Relaxed surfaces of VCr3Si8 (P4/mmm)

Miller indices refer to the conventional cell with roughly a = 4.3 Å, c = 7.6 Å. A slab's termination, or an adsorbate's site, needn't be the most stable one. Unless it was free, the lattice is the bulk crystal's, which may come from another functional.

A (100) slab (9 Cr, 24 Si and 3 V atoms, net moment 9 μB), relaxed in r2SCAN with the first 12 atoms held:
36
Lattice="4.3397 0 0 0 7.5442 0 0 0 25.4092" pbc="T T F"
V 0 0 11.62
Si 2.17 1.24 11.62
Si 0 2.547 11.62
Cr 2.17 3.772 11.62
Si 0 4.997 11.62
Si 2.17 6.304 11.62
Cr 2.17 0 13.79
Si 0 1.24 13.79
Si 2.17 2.552 13.79
Cr 0 3.772 13.79
Si 2.17 4.992 13.79
Si 0 6.304 13.79
V 0 0 7.272
Si 2.17 1.234 7.271
Si 0 2.562 7.269
Si 0 4.982 7.269
Si 2.17 6.311 7.271
Cr 2.17 3.772 7.365
Cr 2.17 0 9.416
Si 0 1.231 9.446
Cr 0 3.772 9.424
Si 0 6.313 9.446
Si 2.17 2.538 9.476
Si 2.17 5.006 9.476
Si 2.17 1.246 15.942
Si 0 2.535 15.944
Si 0 5.009 15.944
Si 2.17 6.298 15.942
V 0 0 16.004
Cr 2.17 3.772 15.987
Cr 2.17 0 18.074
Cr 0 3.772 18.071
Si 0 1.23 18.186
Si 2.17 2.557 18.158
Si 2.17 4.987 18.158
Si 0 6.314 18.186

A (001) slab (6 Cr, 16 Si and 2 V atoms, net moment 1.8 μB), relaxed in r2SCAN with the first 8 atoms held:
24
Lattice="4.3397 0 0 0 4.3397 0 0 0 28.3418" pbc="T T F"
V 0 0 12.277
Cr 2.17 2.17 12.277
Si 2.17 0 13.518
Si 0 2.17 13.518
Si 0 0 14.824
Si 2.17 2.17 14.83
Cr 2.17 0 16.049
Cr 0 2.17 16.049
Si 2.17 2.17 7.326
Si 0 0 7.352
Cr 2.17 0 8.524
Cr 0 2.17 8.524
Si 2.17 2.17 9.74
Si 0 0 9.756
Si 2.17 0 11.041
Si 0 2.17 11.041
Si 0 0 17.256
Si 2.17 2.17 17.271
Si 2.17 0 18.557
Si 0 2.17 18.557
Cr 2.17 2.17 19.708
V 0 0 19.923
Si 2.17 0 20.981
Si 0 2.17 20.981

A (111) slab (12 Cr, 32 Si and 4 V atoms, net moment 10.7 μB), relaxed in r2SCAN:
48
Lattice="6.1372 0 0 3.0686 8.1444 0 0 0 25.0108" pbc="T T F"
Si 3.069 3.39 7.326
Si 4.622 7.58 7.333
Si 7.653 7.58 7.333
Si 6.137 3.391 7.357
V 3.069 5.81 8.174
Cr 6.137 5.804 8.242
Cr 1.54 1.732 8.286
Cr 4.597 1.732 8.286
Si 3.069 0.058 9.196
Si 6.137 0.059 9.178
Si 1.55 4.11 9.163
Si 4.587 4.11 9.163
Si 3.069 2.315 10.14
Si 6.137 2.324 10.14
Si 4.584 6.404 10.118
Si 7.69 6.404 10.118
Cr 1.533 0.6 11.09
Cr 4.604 0.6 11.09
Cr 3.069 4.676 11.086
V 6.137 4.679 11.071
Si 1.534 2.952 12.04
Si 4.603 2.952 12.04
Si 3.069 7.039 12.042
Si 6.137 7.035 12.033
Si 3.069 1.16 12.977
Si 6.137 1.156 12.969
Si 4.603 5.243 12.97
Si 7.672 5.243 12.97
V 3.069 3.517 13.94
Cr 6.137 3.519 13.924
Cr 4.602 7.595 13.921
Cr 7.673 7.595 13.921
Si 1.516 1.791 14.893
Si 4.621 1.791 14.893
Si 3.069 5.872 14.871
Si 6.137 5.88 14.87
Si 4.619 4.085 15.848
Si 7.656 4.085 15.848
Si 3.069 8.137 15.833
Si 6.137 8.138 15.815
Cr 4.609 6.464 16.725
Cr 7.666 6.464 16.725
Cr 3.069 2.391 16.769
V 6.137 2.385 16.837
Si 1.553 0.616 17.678
Si 4.584 0.616 17.678
Si 3.069 4.804 17.654
Si 6.137 4.806 17.685

A (113) slab (18 Cr, 48 Si and 6 V atoms, net moment 16.8 μB), relaxed in r2SCAN:
72
Lattice="6.1372 0 0 3.0686 11.9022 0 0 0 24.3434" pbc="T T F"
Si 6.137 0.813 7.208
Si 1.437 2.824 7.241
Si 4.7 2.824 7.241
Si 3.069 0.762 7.33
Cr 3.069 4.772 7.342
V 6.137 4.844 7.304
Si 4.581 6.76 7.325
Si 7.694 6.76 7.325
Si 3.069 8.778 7.29
Si 6.137 8.779 7.299
Cr 4.602 10.726 7.363
Cr 7.673 10.726 7.363
V 3.069 2.428 9.178
Si 1.494 4.368 9.244
Si 4.644 4.368 9.244
Cr 4.602 8.364 9.233
Cr 7.673 8.364 9.233
Si 1.513 0.464 9.251
Si 4.624 0.464 9.251
Cr 6.137 2.417 9.257
Si 3.069 6.412 9.303
Si 6.137 6.409 9.274
Si 3.069 10.296 9.271
Si 6.137 10.302 9.267
Cr 3.069 0.038 11.2
V 6.137 0.034 11.193
Si 1.541 2.013 11.168
Si 4.596 2.013 11.168
Si 3.069 4.035 11.209
Si 6.137 4.025 11.231
Cr 4.6 5.987 11.202
Cr 7.674 5.987 11.202
Si 3.069 7.945 11.187
Si 6.137 7.949 11.187
Si 4.601 9.969 11.222
Si 7.673 9.969 11.222
Cr 1.537 3.611 13.141
Cr 4.6 3.611 13.141
Si 3.069 5.564 13.134
Si 6.137 5.574 13.112
Cr 3.069 9.56 13.143
Si 4.605 11.532 13.121
Si 7.67 11.532 13.121
Si 6.137 1.65 13.157
Si 3.069 1.653 13.156
Si 4.596 7.586 13.175
Si 7.679 7.586 13.175
V 6.137 9.565 13.15
Si 3.069 3.187 15.04
Cr 1.535 1.235 15.11
Cr 4.602 1.235 15.11
Si 6.137 3.19 15.07
Si 1.494 5.231 15.099
Si 4.644 5.231 15.099
Cr 6.137 7.182 15.087
Si 4.624 9.135 15.092
Si 7.65 9.135 15.092
Si 3.069 11.199 15.076
Si 6.137 11.205 15.072
V 3.069 7.171 15.166
Si 6.137 0.82 17.045
Si 1.556 2.839 17.018
Si 4.581 2.839 17.018
Cr 3.069 4.827 17.002
V 6.137 4.754 17.039
Si 3.069 8.836 17.014
Cr 4.604 10.775 16.981
Cr 7.67 10.775 16.981
Si 3.069 0.821 17.054
Si 4.7 6.775 17.102
Si 7.574 6.775 17.102
Si 6.137 8.785 17.135
